Relaxed structures from a DFT study of CH2CH2CH2C adsorbed on Ir(211)

They can include metastable forms and reference structures, such as a clean host or a free molecule. Learned potentials proposed many of the starting structures, and made any amorphous part.

A slab (C4H6Ir72), relaxed in rev-vdW-DF2 with the first 36 atoms held:
82
Lattice="10.5678 0 0 -2.1136 10.3543 0 0 0 25" pbc="T T F"
Ir 9.511 0.863 6
Ir 7.397 2.589 6
Ir 5.284 4.314 6
Ir 3.17 6.04 6
Ir 1.057 7.766 6
Ir -1.057 9.492 6
Ir 3.523 0 6.788
Ir 1.409 1.726 6.788
Ir -0.705 3.451 6.788
Ir 7.75 5.177 6.788
Ir 5.636 6.903 6.788
Ir 3.523 8.629 6.788
Ir 5.988 0.863 7.575
Ir 3.875 2.589 7.575
Ir 1.761 4.314 7.575
Ir -0.352 6.04 7.575
Ir 8.102 7.766 7.575
Ir 5.988 9.492 7.575
Ir 0 0 8.363
Ir 8.454 1.726 8.363
Ir 6.341 3.451 8.363
Ir 4.227 5.177 8.363
Ir 2.114 6.903 8.363
Ir 0 8.629 8.363
Ir 2.466 0.863 9.151
Ir 0.352 2.589 9.151
Ir 8.806 4.314 9.151
Ir 6.693 6.04 9.151
Ir 4.579 7.766 9.151
Ir 2.466 9.492 9.151
Ir 7.045 0 9.938
Ir 4.932 1.726 9.938
Ir 2.818 3.451 9.938
Ir 0.705 5.177 9.938
Ir -1.409 6.903 9.938
Ir 7.045 8.629 9.938
Ir 9.498 0.846 10.716
Ir 7.387 2.576 10.716
Ir 5.274 4.293 10.717
Ir 3.154 6.019 10.719
Ir 1.041 7.748 10.72
Ir -1.072 9.468 10.724
Ir 5.617 6.877 11.448
Ir 1.393 1.699 11.452
Ir 9.847 3.43 11.458
Ir 7.735 5.156 11.455
Ir 3.505 8.614 11.468
Ir 1.399 10.332 11.469
Ir 6 0.88 12.253
Ir 3.889 2.575 12.251
Ir 1.77 4.318 12.255
Ir -0.355 6.051 12.261
Ir 8.089 7.79 12.305
Ir 5.976 9.492 12.259
Ir 0.001 0.012 13.129
Ir 8.454 1.738 13.132
Ir 6.344 3.44 13.149
Ir 4.23 5.159 13.14
Ir 2.115 6.904 13.161
Ir 0.01 8.636 13.162
Ir 4.576 7.683 13.749
Ir 2.417 0.863 13.77
Ir 0.358 2.585 13.782
Ir 8.809 4.301 13.782
Ir 6.688 6.01 13.777
Ir 2.435 9.423 13.848
Ir 2.782 3.373 14.502
Ir 0.655 5.108 14.501
Ir 9.112 6.814 14.512
Ir 7.003 8.542 14.537
Ir 4.864 1.688 14.569
Ir 5.006 10.299 14.563
C 3.223 10.335 15.514
H 6.517 8.757 16.441
C 5.656 9.544 16.416
H 4.204 7.949 16.642
C 3.229 9.861 16.944
H 8.204 0.04 16.968
C 4.438 8.918 17.116
H 2.279 9.373 17.217
H 5.459 0.39 17.598
H 4.634 8.726 18.185

A slab (C4H6Ir72), relaxed in rev-vdW-DF2 with the first 36 atoms held:
82
Lattice="10.5678 0 0 -2.1136 10.3543 0 0 0 25" pbc="T T F"
Ir 9.511 0.863 6
Ir 7.397 2.589 6
Ir 5.284 4.314 6
Ir 3.17 6.04 6
Ir 1.057 7.766 6
Ir -1.057 9.492 6
Ir 3.523 0 6.788
Ir 1.409 1.726 6.788
Ir -0.705 3.451 6.788
Ir 7.75 5.177 6.788
Ir 5.636 6.903 6.788
Ir 3.523 8.629 6.788
Ir 5.988 0.863 7.575
Ir 3.875 2.589 7.575
Ir 1.761 4.314 7.575
Ir -0.352 6.04 7.575
Ir 8.102 7.766 7.575
Ir 5.988 9.492 7.575
Ir 0 0 8.363
Ir 8.454 1.726 8.363
Ir 6.341 3.451 8.363
Ir 4.227 5.177 8.363
Ir 2.114 6.903 8.363
Ir 0 8.629 8.363
Ir 2.466 0.863 9.151
Ir 0.352 2.589 9.151
Ir 8.806 4.314 9.151
Ir 6.693 6.04 9.151
Ir 4.579 7.766 9.151
Ir 2.466 9.492 9.151
Ir 7.045 0 9.938
Ir 4.932 1.726 9.938
Ir 2.818 3.451 9.938
Ir 0.705 5.177 9.938
Ir -1.409 6.903 9.938
Ir 7.045 8.629 9.938
Ir 9.496 0.839 10.724
Ir 7.384 2.572 10.716
Ir 5.274 4.301 10.716
Ir 3.161 6.019 10.717
Ir 1.041 7.745 10.719
Ir -1.073 9.474 10.72
Ir 3.504 8.602 11.448
Ir 1.399 1.704 11.469
Ir 9.848 3.425 11.452
Ir 7.733 5.156 11.458
Ir 5.621 6.882 11.455
Ir 1.391 10.34 11.468
Ir 5.976 0.863 12.259
Ir 3.886 2.606 12.253
Ir 1.776 4.301 12.251
Ir -0.343 6.044 12.254
Ir 8.099 7.777 12.261
Ir 5.975 9.516 12.305
Ir 8.456 1.738 13.128
Ir 6.34 3.463 13.132
Ir 4.23 5.166 13.149
Ir 2.116 6.884 13.14
Ir 0.01 0.007 13.162
Ir 0.002 8.629 13.161
Ir 2.462 9.409 13.749
Ir 2.434 0.795 13.847
Ir 0.303 2.588 13.77
Ir 8.812 4.311 13.782
Ir 6.695 6.026 13.782
Ir 4.574 7.736 13.777
Ir 0.668 5.098 14.502
Ir 9.109 6.834 14.501
Ir 6.998 8.54 14.512
Ir 4.89 10.268 14.537
Ir 5.006 1.669 14.563
Ir 2.75 3.414 14.569
C 3.223 1.704 15.513
H 6.517 0.13 16.441
C 5.655 0.917 16.417
H 2.092 9.674 16.641
C 3.226 1.229 16.942
H 6.091 1.767 16.969
C 4.437 0.289 17.116
H 2.278 0.735 17.21
H 3.335 2.112 17.599
H 4.631 0.098 18.186

A slab (C4H6Ir72), relaxed in rev-vdW-DF2 with the first 36 atoms held:
82
Lattice="10.5678 0 0 -2.1136 10.3543 0 0 0 25" pbc="T T F"
Ir 9.511 0.863 6
Ir 7.397 2.589 6
Ir 5.284 4.314 6
Ir 3.17 6.04 6
Ir 1.057 7.766 6
Ir -1.057 9.492 6
Ir 3.523 0 6.788
Ir 1.409 1.726 6.788
Ir -0.705 3.451 6.788
Ir 7.75 5.177 6.788
Ir 5.636 6.903 6.788
Ir 3.523 8.629 6.788
Ir 5.988 0.863 7.575
Ir 3.875 2.589 7.575
Ir 1.761 4.314 7.575
Ir -0.352 6.04 7.575
Ir 8.102 7.766 7.575
Ir 5.988 9.492 7.575
Ir 0 0 8.363
Ir 8.454 1.726 8.363
Ir 6.341 3.451 8.363
Ir 4.227 5.177 8.363
Ir 2.114 6.903 8.363
Ir 0 8.629 8.363
Ir 2.466 0.863 9.151
Ir 0.352 2.589 9.151
Ir 8.806 4.314 9.151
Ir 6.693 6.04 9.151
Ir 4.579 7.766 9.151
Ir 2.466 9.492 9.151
Ir 7.045 0 9.938
Ir 4.932 1.726 9.938
Ir 2.818 3.451 9.938
Ir 0.705 5.177 9.938
Ir -1.409 6.903 9.938
Ir 7.045 8.629 9.938
Ir 9.502 0.847 10.718
Ir 7.383 2.578 10.714
Ir 5.262 4.3 10.709
Ir 3.16 6.027 10.713
Ir 1.047 7.755 10.711
Ir -1.069 9.47 10.71
Ir 1.379 1.702 11.462
Ir 9.852 3.437 11.453
Ir 7.734 5.145 11.465
Ir 5.614 6.881 11.461
Ir 3.503 8.604 11.455
Ir 1.387 10.333 11.46
Ir -0.336 6.042 12.245
Ir 6.002 0.863 12.263
Ir 3.898 2.578 12.283
Ir 1.767 4.324 12.253
Ir 8.101 7.779 12.252
Ir 5.991 9.513 12.267
Ir 6.311 3.478 13.091
Ir -2.092 10.321 13.12
Ir 8.432 1.697 13.158
Ir 4.223 5.182 13.151
Ir 2.112 6.9 13.163
Ir -0.001 8.624 13.161
Ir 2.441 0.849 13.776
Ir 6.687 6.028 13.785
Ir 4.564 7.755 13.782
Ir 2.432 9.452 13.772
Ir 0.373 2.568 13.889
Ir 8.781 4.342 13.886
Ir 4.875 1.681 14.534
Ir 2.763 3.388 14.502
Ir 0.693 5.164 14.515
Ir 9.099 6.854 14.498
Ir 6.98 8.555 14.502
Ir 4.841 10.286 14.549
C 9.142 2.578 14.834
C 6.461 1.141 16.205
H 5.342 1.554 16.341
C 8.86 2.205 16.258
H 6.974 3.244 16.27
H 9.251 1.185 16.431
C 7.373 2.293 16.656
H 9.437 2.89 16.905
H 6.378 0.332 16.958
H 7.327 2.354 17.758

A slab (C4H6Ir72), relaxed in rev-vdW-DF2 with the first 36 atoms held:
82
Lattice="10.5678 0 0 -2.1136 10.3543 0 0 0 25" pbc="T T F"
Ir 9.511 0.863 6
Ir 7.397 2.589 6
Ir 5.284 4.314 6
Ir 3.17 6.04 6
Ir 1.057 7.766 6
Ir -1.057 9.492 6
Ir 3.523 0 6.788
Ir 1.409 1.726 6.788
Ir -0.705 3.451 6.788
Ir 7.75 5.177 6.788
Ir 5.636 6.903 6.788
Ir 3.523 8.629 6.788
Ir 5.988 0.863 7.575
Ir 3.875 2.589 7.575
Ir 1.761 4.314 7.575
Ir -0.352 6.04 7.575
Ir 8.102 7.766 7.575
Ir 5.988 9.492 7.575
Ir 0 0 8.363
Ir 8.454 1.726 8.363
Ir 6.341 3.451 8.363
Ir 4.227 5.177 8.363
Ir 2.114 6.903 8.363
Ir 0 8.629 8.363
Ir 2.466 0.863 9.151
Ir 0.352 2.589 9.151
Ir 8.806 4.314 9.151
Ir 6.693 6.04 9.151
Ir 4.579 7.766 9.151
Ir 2.466 9.492 9.151
Ir 7.045 0 9.938
Ir 4.932 1.726 9.938
Ir 2.818 3.451 9.938
Ir 0.705 5.177 9.938
Ir -1.409 6.903 9.938
Ir 7.045 8.629 9.938
Ir 9.498 0.85 10.72
Ir 7.387 2.57 10.717
Ir 5.269 4.296 10.721
Ir 3.157 6.025 10.72
Ir 1.041 7.746 10.719
Ir -1.074 9.473 10.721
Ir 7.73 5.153 11.45
Ir 1.39 10.328 11.45
Ir 1.387 1.699 11.459
Ir 9.848 3.43 11.454
Ir 5.623 6.887 11.468
Ir 3.511 8.607 11.471
Ir 5.995 0.854 12.243
Ir 3.88 2.597 12.255
Ir 1.769 4.315 12.254
Ir -0.354 6.052 12.264
Ir 8.085 7.779 12.271
Ir 6.006 9.505 12.256
Ir 10.559 0 13.148
Ir 8.459 1.716 13.15
Ir 6.343 3.446 13.138
Ir -0.007 8.636 13.137
Ir 4.232 5.182 13.162
Ir 2.116 6.907 13.159
Ir 2.464 0.858 13.782
Ir 0.349 2.579 13.782
Ir 8.801 4.292 13.776
Ir 6.705 5.984 13.768
Ir 4.529 7.699 13.849
Ir 2.406 9.488 13.765
Ir 4.886 1.65 14.497
Ir 2.763 3.38 14.502
Ir 0.651 5.102 14.499
Ir 9.125 6.812 14.494
Ir 6.962 0.001 14.55
Ir 7.076 8.555 14.623
C 5.246 8.63 15.5
C 7.622 8.691 16.674
H 8.446 9.416 16.742
H 8.001 7.699 16.98
C 5.17 8.366 16.973
H 5.234 7.277 17.152
H 4.224 8.728 17.407
C 6.412 9.081 17.53
H 6.248 10.169 17.464
H 6.572 8.828 18.593

A slab (C4H6Ir72), relaxed in rev-vdW-DF2 with the first 36 atoms held:
82
Lattice="10.5678 0 0 -2.1136 10.3543 0 0 0 25" pbc="T T F"
Ir 9.511 0.863 6
Ir 7.397 2.589 6
Ir 5.284 4.314 6
Ir 3.17 6.04 6
Ir 1.057 7.766 6
Ir -1.057 9.492 6
Ir 3.523 0 6.788
Ir 1.409 1.726 6.788
Ir -0.705 3.451 6.788
Ir 7.75 5.177 6.788
Ir 5.636 6.903 6.788
Ir 3.523 8.629 6.788
Ir 5.988 0.863 7.575
Ir 3.875 2.589 7.575
Ir 1.761 4.314 7.575
Ir -0.352 6.04 7.575
Ir 8.102 7.766 7.575
Ir 5.988 9.492 7.575
Ir 0 0 8.363
Ir 8.454 1.726 8.363
Ir 6.341 3.451 8.363
Ir 4.227 5.177 8.363
Ir 2.114 6.903 8.363
Ir 0 8.629 8.363
Ir 2.466 0.863 9.151
Ir 0.352 2.589 9.151
Ir 8.806 4.314 9.151
Ir 6.693 6.04 9.151
Ir 4.579 7.766 9.151
Ir 2.466 9.492 9.151
Ir 7.045 0 9.938
Ir 4.932 1.726 9.938
Ir 2.818 3.451 9.938
Ir 0.705 5.177 9.938
Ir -1.409 6.903 9.938
Ir 7.045 8.629 9.938
Ir 9.491 0.844 10.717
Ir 7.379 2.567 10.72
Ir 5.266 4.294 10.717
Ir 3.155 6.022 10.716
Ir 1.042 7.747 10.722
Ir -1.073 9.479 10.714
Ir 1.386 1.711 11.46
Ir 9.843 3.434 11.461
Ir 7.732 5.156 11.459
Ir 5.618 6.879 11.458
Ir 3.506 8.603 11.46
Ir 1.386 10.333 11.464
Ir 6.003 0.864 12.263
Ir 3.871 2.605 12.262
Ir 1.759 4.335 12.256
Ir -0.352 6.051 12.264
Ir 8.109 7.768 12.251
Ir 6.021 9.478 12.303
Ir 0.012 0.013 13.126
Ir 8.46 1.732 13.146
Ir 4.223 5.181 13.145
Ir 2.117 6.901 13.138
Ir 0.002 8.636 13.124
Ir 6.335 3.454 13.156
Ir 2.46 0.865 13.784
Ir 0.346 2.585 13.779
Ir 8.762 4.281 13.762
Ir 6.668 6.012 13.766
Ir 4.554 7.755 13.777
Ir 2.456 9.495 13.784
Ir 4.872 1.667 14.502
Ir 2.743 3.402 14.506
Ir 6.989 8.572 14.53
Ir 4.862 10.285 14.507
Ir 0.633 5.119 14.603
Ir 9.113 6.908 14.627
C -0.36 5.985 15.968
C 8.462 7.91 16.386
H 7.397 8.382 16.442
H -1.417 8.751 16.567
H 7.755 6.101 17.361
C -0.646 6.194 17.411
C 8.534 6.863 17.509
H 0.14 6.869 17.805
H -0.574 5.256 17.986
H 8.381 7.318 18.504
